Relaxed structures: C2/c BiO2(111) on P-3m1 ZrSe2(0001)

1 cell of BiO2(111) on 4 of ZrSe2(0001), with [1-10] along [1-100]; the film is strained by +1.7% and −3.4% in the plane and +0.6% along its normal. The learned potential PET-MAD placed the film on the substrate, for up to three pairs of terminations. DFT then relaxed up to 6 Å on each side of the interface, with the rest of the substrate held and the rest of the film rigid, and the same atoms of each slab alone.

The interface (24 Bi, 48 O, 32 Se and 16 Zr atoms), relaxed in r2SCAN+rVV10:
120
Lattice="0 6.5747 0 -7.5918 0 0 0 0 56" pbc="T T F"
Se -5.692 1.095 6.619
Se -1.897 1.095 6.619
Se -7.59 4.383 6.619
Se -3.795 4.383 6.619
Zr -5.699 3.279 8.182
Zr -1.903 3.279 8.182
Zr -3.801 6.566 8.182
Zr -0.005 6.566 8.182
Se -3.797 2.193 9.739
Se -0.002 2.193 9.739
Se -5.695 5.48 9.739
Se -1.899 5.48 9.739
Se -5.694 1.096 12.758
Se -1.898 1.096 12.758
Se -3.796 4.383 12.758
Se 0 4.383 12.758
Zr -3.796 0 14.325
Zr 0 0 14.325
Zr -5.694 3.287 14.325
Zr -1.898 3.287 14.325
Se -3.796 2.192 15.893
Se 0 2.192 15.893
Se -5.694 5.479 15.893
Se -1.898 5.479 15.893
Se -5.694 1.096 18.95
Se -1.898 1.096 18.95
Se -3.796 4.383 18.95
Se 0 4.383 18.95
Zr -3.796 0 20.518
Zr 0 0 20.518
Zr -5.694 3.287 20.518
Zr -1.898 3.287 20.518
Se -3.796 2.192 22.085
Se 0 2.192 22.085
Se -5.694 5.479 22.085
Se -1.898 5.479 22.085
Se -1.91 0.998 25.115
Se -5.732 1.084 25.067
Se -3.823 4.408 25.067
Se -0.029 4.41 25.084
Zr -1.934 3.224 26.555
Zr -5.72 3.317 26.629
Zr -7.552 0.025 26.685
Zr -3.885 0.035 26.653
Se -3.829 2.235 28.167
Se -0.031 2.227 28.188
Se -1.941 5.379 28.23
Se -5.699 5.488 28.247
O -2.018 4.755 29.897
O -2.867 0.949 30.559
O -7.496 0.16 30.822
O -5.501 3.901 31.221
O -5.348 1.588 31.488
Bi -5.454 6.017 31.518
Bi -7.271 2.656 31.569
Bi -1.712 6.162 31.593
Bi -3.548 2.643 31.746
O -3.449 5.439 32.475
O -0.654 4.627 32.59
O -1.413 1.302 32.895
O -6.049 6.221 33.584
O -6.693 2.816 33.67
O -3.909 1.823 33.972
Bi -0.109 4.674 34.685
Bi -5.786 1.345 34.858
Bi -1.957 1.371 34.902
O -1.894 3.407 34.853
Bi -3.853 4.659 34.926
O -2.085 5.906 34.898
O -0.044 0.839 35.661
O -4.795 6.463 36.002
O -5.54 3.038 36.155
O -2.585 1.466 36.896
O -3.333 4.614 37.056
O -0.48 3.664 37.387
Bi -4.265 6.436 38.122
O -6.24 1.107 38.21
Bi -2.344 3.149 38.192
Bi -6.14 3.151 38.194
O -6.038 5.195 38.176
Bi -0.419 6.439 38.268
O -4.208 2.635 38.996
O -1.367 1.683 39.336
O -2.112 4.833 39.49
O -6.748 3.261 40.23
O -7.496 6.409 40.39
O -4.644 5.46 40.722
O -2.611 0.416 41.511
Bi -0.837 1.656 41.456
O -2.812 2.902 41.544
Bi -6.508 4.944 41.526
Bi -2.712 4.946 41.528
Bi -4.583 1.659 41.602
O -0.779 4.43 42.33
O -5.53 3.478 42.671
O -6.276 0.054 42.824
O -3.32 5.056 43.565
O -4.068 1.63 43.725
O -1.216 0.68 44.056
Bi -3.079 0.157 44.83
Bi -5.001 3.478 44.781
Bi -6.873 0.183 44.862
O -6.783 2.229 44.88
O -6.963 4.715 44.892
Bi -1.148 3.45 44.957
O -4.929 6.278 45.695
O -2.739 1.867 46.091
O -2.194 5.3 46.084
O -7.31 0.257 46.95
O -0.706 3.453 47.054
O -5.226 2.506 47.302
Bi -3.262 2.065 48.076
Bi -5.572 5.627 48.142
Bi -1.568 5.359 48.181
Bi -7.11 2.202 48.309
O -3.584 0.064 48.428
O -3.231 3.997 48.704
O -1.415 1.475 48.916
O -6.94 4.029 49.253
O -6.225 0.665 49.377

The strained slab of C2/c BiO2(111) alone (24 Bi and 48 O atoms), relaxed in r2SCAN+rVV10:
72
Lattice="0 6.5747 0 -7.5918 0 0 0 0 33.6" pbc="T T F"
O -2.632 0.856 7.268
O -1.875 4.063 7.385
O -7.434 0.062 7.767
O -5.644 4.121 7.973
O -5.263 1.479 8.271
Bi -1.74 5.888 8.324
Bi -3.246 2.46 8.518
Bi -7.276 2.764 8.475
Bi -5.58 6.052 8.581
O -3.625 5.589 9.328
O -0.591 4.64 9.623
O -1.59 1.25 9.716
O -6.695 2.786 10.59
O -6.105 6.221 10.568
O -3.945 1.829 11
Bi -0.135 4.64 11.706
Bi -2.005 1.329 11.801
Bi -5.799 1.351 11.828
O -1.906 3.373 11.78
O -2.101 5.859 11.814
Bi -3.875 4.606 11.873
O -0.071 0.827 12.6
O -4.822 6.45 12.94
O -5.567 3.025 13.094
O -2.612 1.453 13.834
O -3.36 4.601 13.994
O -0.507 3.652 14.325
O -6.267 1.094 15.148
Bi -6.167 3.138 15.132
Bi -2.371 3.136 15.13
O -6.066 5.183 15.114
Bi -4.292 6.423 15.06
Bi -0.446 6.426 15.206
O -4.235 2.622 15.934
O -1.394 1.67 16.274
O -2.139 4.821 16.428
O -6.775 3.248 17.169
O -7.523 6.396 17.329
O -4.671 5.447 17.66
O -2.638 0.403 18.449
Bi -0.864 1.644 18.394
Bi -4.61 1.647 18.541
O -2.839 2.889 18.483
Bi -6.535 4.931 18.465
Bi -2.739 4.933 18.467
O -0.806 4.417 19.268
O -5.557 3.466 19.609
O -6.303 0.041 19.762
O -3.347 5.043 20.503
O -4.095 1.617 20.663
O -1.243 0.667 20.994
Bi -5.028 3.465 21.719
Bi -3.106 0.144 21.768
Bi -6.9 0.17 21.8
O -6.81 2.216 21.819
O -6.989 4.702 21.831
Bi -1.175 3.437 21.895
O -4.956 6.265 22.633
O -2.766 1.854 23.029
O -2.221 5.287 23.022
O -7.337 0.244 23.889
O -0.733 3.44 23.993
O -5.253 2.494 24.24
Bi -3.289 2.053 25.014
Bi -1.595 5.346 25.119
Bi -5.599 5.614 25.08
Bi -7.137 2.189 25.247
O -3.611 0.051 25.366
O -3.257 3.984 25.643
O -1.442 1.462 25.854
O -6.967 4.016 26.191
O -6.252 0.652 26.316
